Relaxed point defects in TaB2 (P6/mmm)

Each is one defect in a periodic cell, named by the atoms that it adds and removes. Nearby atoms may have rearranged, and its site needn't be the most stable one. Unless it was free, the lattice is the bulk crystal's, which may come from another functional.

One interstitial H atom (B32HTa16), relaxed in r2SCAN with the lattice free:
49
Lattice="12.366 0 0 -18.549 -5.3464 0 18.549 0 -6.6658" pbc="T T T"
Ta 20.097 -2.673 -6.657
Ta 24.73 -0.009 -6.657
Ta 27.83 -0.009 -6.657
B 1.548 -4.461 -5.132
B 4.639 -4.46 -5.019
B 7.731 -4.459 -5.003
B 10.823 -4.46 -5.019
B 3.094 -3.567 -5.035
B 6.185 -3.567 -5.012
B 9.277 -3.567 -5.012
B 12.368 -3.567 -5.035
B 9.277 -1.788 -5.016
B 12.366 -1.79 -5.017
B 15.463 -1.79 -5.017
B 18.551 -1.788 -5.016
B 13.914 -0.898 -5.015
B 17.009 -0.895 -5.013
B 20.097 -0.89 -5.02
B 23.185 -0.895 -5.013
Ta -6.182 -5.34 -3.348
Ta -3.088 -5.34 -3.348
H 1.548 -4.444 -3.348
Ta 4.63 -2.688 -3.347
Ta 7.731 -2.676 -3.349
Ta 10.833 -2.688 -3.347
Ta 1.548 -2.648 -3.348
Ta 9.304 -0.021 -3.348
Ta 18.524 -0.021 -3.348
B -7.727 -4.46 -1.677
B -4.635 -4.459 -1.693
B -1.543 -4.46 -1.677
B -6.181 -3.567 -1.684
B -3.089 -3.567 -1.684
B 0.002 -3.567 -1.661
B 3.094 -3.567 -1.661
B 0 -1.79 -1.679
B 3.096 -1.79 -1.679
B 6.186 -1.788 -1.68
B 9.277 -1.788 -1.68
B 4.643 -0.895 -1.683
B 7.731 -0.89 -1.675
B 10.819 -0.895 -1.683
B 13.914 -0.898 -1.681
B -10.818 -4.461 -1.564
Ta -7.727 -2.676 -0.016
Ta -4.635 -2.673 -0.038
Ta -1.543 -2.676 -0.016
Ta 3.098 -0.009 -0.039
Ta 12.364 -0.009 -0.039
